Relaxed surfaces of B2Cu2Se3S (Pmn21)

Miller indices refer to the conventional cell with roughly a = 7.1 Å, b = 6.4 Å, c = 5.8 Å. A slab's termination, or an adsorbate's site, needn't be the most stable one. Unless it was free, the lattice is the bulk crystal's, which may come from another functional.

A (210) slab (16 B, 16 Cu, 8 S and 24 Se atoms), relaxed in r2SCAN:
64
Lattice="5.8769 0 0 0 14.6103 0 0 0 24.5046" pbc="T T F"
Se 2.449 5.81 7.083
Se 2.448 13.077 7.074
Se 1.93 2.494 7.219
S 1.971 9.799 7.3
Cu 0.244 5.933 7.747
Se 4.946 11.373 7.658
S 4.894 4.074 7.767
Cu 0.303 13.408 7.799
B 0.085 2.592 7.939
B 0.242 9.807 7.878
B 2.913 4.12 8.088
B 2.825 11.359 8.071
Cu 2.878 7.896 8.152
Cu 2.75 0.463 8.347
Se 5.153 0.795 8.439
Se 5.242 8.045 8.378
Cu 5.869 4.25 9.832
Cu 0.008 11.5 9.911
Se 2.37 11.491 10.134
Se 2.333 4.201 10.158
B 0.006 0.849 10.422
S 1.96 0.925 10.413
Se 2.053 8.141 10.388
B 5.81 8.166 10.41
S 4.968 9.751 11.096
Cu 2.924 13.614 11.089
B 2.822 2.442 11.189
Se 4.953 2.5 11.203
B 2.997 9.771 11.183
Se 5.301 6.31 11.281
Se 5.268 13.62 11.252
Cu 2.953 6.16 11.375
Cu 0.014 10.056 13.129
Se 2.362 9.906 13.223
Se 2.33 2.596 13.252
B 0.059 6.446 13.321
Se 2.014 13.716 13.302
B 5.76 13.774 13.316
Cu 5.863 2.602 13.415
S 2.03 6.465 13.409
S 4.898 0.68 14.091
B 2.945 0.757 14.082
B 2.871 8.05 14.095
Se 4.992 8.075 14.116
Se 5.272 12.015 14.347
Se 5.309 4.725 14.371
Cu 2.946 4.717 14.594
Cu 2.931 11.966 14.673
Se 2.215 0.811 16.066
Se 2.304 8.171 16.127
Cu 5.688 1.143 16.157
B 5.763 4.857 16.434
Cu 5.817 8.32 16.352
B 5.851 12.096 16.417
B 3.18 6.409 16.626
B 3.023 13.624 16.565
Cu 3.241 2.808 16.706
S 1.955 12.142 16.737
Se 2.008 4.844 16.847
Cu 3.183 10.283 16.758
S 4.909 6.417 17.204
Se 4.868 13.722 17.286
Se 5.386 3.139 17.431
Se 5.388 10.406 17.422

A (110) slab (12 B, 12 Cu, 6 S and 18 Se atoms), relaxed in r2SCAN:
48
Lattice="5.8769 0 0 0 9.4105 0 0 0 27.1916" pbc="T T F"
S 1.929 1.995 7.041
Se 5.371 9.249 7.496
Cu 3.105 0.24 7.64
B 0.21 1.722 7.664
Se 4.907 3.288 7.861
Se 2.425 5.116 7.949
B 2.809 3.169 8.3
Cu 0.261 5.112 8.695
Se 2.057 8.705 9.489
B 5.814 8.794 9.507
Cu 2.824 6.391 9.895
Se 5.189 6.831 9.93
Cu 0.004 2.677 10.017
Se 2.36 2.601 10.299
S 4.965 0.673 10.658
B 2.993 0.617 10.754
B 0.007 6.326 11.848
Cu 2.934 4.336 11.871
Se 5.282 4.277 12.024
S 1.95 6.379 11.951
Se 2.328 0.164 12.73
Cu 5.863 0.301 12.67
B 2.83 7.568 13.142
Se 4.953 7.573 13.162
Se 2.014 3.769 14.03
B 5.769 3.774 14.049
Cu 2.925 1.63 14.521
Se 5.266 1.767 14.462
S 4.889 4.962 15.24
Se 2.343 7.064 15.167
B 2.945 5.016 15.343
Cu 5.872 7.006 15.32
B 0.055 1.314 16.438
S 2.027 1.258 16.533
Se 5.298 8.74 16.893
Cu 2.942 8.664 17.175
Se 2.25 4.511 17.262
Cu 5.763 4.951 17.296
B 2.875 2.547 17.684
Se 4.996 2.636 17.702
Cu 3.199 6.23 18.496
B 5.747 8.172 18.891
Se 5.364 6.226 19.243
Se 1.969 8.054 19.331
B 3.148 0.209 19.528
Cu 0.166 1.691 19.552
Se 2.432 2.092 19.696
S 4.867 9.347 20.151

A (120) slab (16 B, 16 Cu, 8 S and 24 Se atoms), relaxed in r2SCAN:
64
Lattice="5.8769 0 0 0 15.1435 0 0 0 26.6184" pbc="T T F"
Se 5.322 3.804 7.209
Se 1.89 6.069 7.303
Cu 3.049 4.07 7.479
B 0.069 5.561 8.01
Se 5.373 0.654 8.531
S 4.864 6.895 8.667
Cu 3.124 0.922 8.84
B 0.011 2.656 8.89
S 1.99 2.787 8.925
B 2.904 6.766 8.989
Se 2.413 8.711 9.189
Cu 0.199 8.387 9.744
Se 5.373 12.692 9.949
B 5.759 14.739 10.327
Cu 0.001 5.759 10.382
Cu 3.124 12.676 10.36
Se 2.02 14.74 10.389
B 2.845 3.5 10.482
Se 4.971 3.547 10.508
Se 2.333 5.546 10.7
Cu 2.862 9.668 11.299
Se 5.21 9.677 11.489
B 0.007 11.692 11.75
S 4.928 0.357 11.88
S 1.954 11.654 11.9
B 2.986 0.395 12.016
Se 2.32 2.416 12.226
Cu 5.861 2.332 12.358
Se 5.279 6.53 12.837
Cu 2.935 6.362 12.877
Se 2.004 8.545 13.228
B 5.764 8.589 13.201
B 2.826 12.402 13.417
Se 4.943 12.446 13.391
Cu 5.874 14.629 13.741
Se 2.341 14.461 13.781
Cu 2.922 3.516 14.26
Se 5.259 3.432 14.392
B 0.048 5.453 14.602
S 1.989 5.491 14.738
S 4.893 9.338 14.718
B 2.946 9.3 14.869
Se 2.271 11.314 15.13
Cu 5.801 11.323 15.319
Se 5.272 0.302 15.919
Se 2.032 2.301 16.11
B 5.783 2.347 16.136
Cu 2.94 0.089 16.237
Se 4.959 6.251 16.23
B 2.821 6.252 16.291
Cu 0.186 8.315 16.259
Se 2.435 8.299 16.669
Cu 3.138 12.604 16.874
Se 5.351 12.28 17.429
B 5.842 14.225 17.629
S 4.928 3.061 17.694
B 2.95 3.192 17.728
Cu 0.186 4.926 17.779
S 1.926 14.097 17.951
Se 2.435 5.193 18.087
B 3.007 0.287 18.608
Cu 0.11 1.778 19.139
Se 4.829 14.922 19.315
Se 2.383 2.044 19.41

A (100) slab (8 B, 8 Cu, 4 S and 12 Se atoms), relaxed in r2SCAN with the first 16 atoms held:
32
Lattice="5.8769 0 0 0 6.4525 0 0 0 26.2729" pbc="T T F"
S 4.945 0.821 10.495
B 2.999 0.899 10.495
Se 2.048 5.546 10.495
B 5.805 5.577 10.495
Cu 0.01 2.126 12.062
Se 2.347 2.007 12.203
Se 5.285 4.445 12.212
Cu 2.948 4.327 12.353
B 2.867 0.875 13.92
Se 4.987 0.906 13.92
B 0.06 5.553 13.92
S 2.007 5.631 13.92
Cu 2.948 4.327 15.487
Se 2.347 2.007 15.637
Se 5.285 4.445 15.628
Cu 0.01 2.126 15.778
Se 4.796 0.831 6.552
S 1.843 5.748 6.697
B 3.053 0.458 7.491
B 0.198 6.067 7.538
Cu 3.038 4.921 8.412
Cu 0.084 1.498 8.558
Se 2.411 1.936 8.742
Se 5.344 4.553 8.703
B 3.026 0.922 17.398
S 4.995 0.858 17.437
Se 2.033 5.557 17.359
B 5.748 5.563 17.385
Cu 0.338 2.466 18.509
Cu 2.95 3.908 18.656
Se 5.205 4.491 19.008
Se 2.438 1.736 19.146
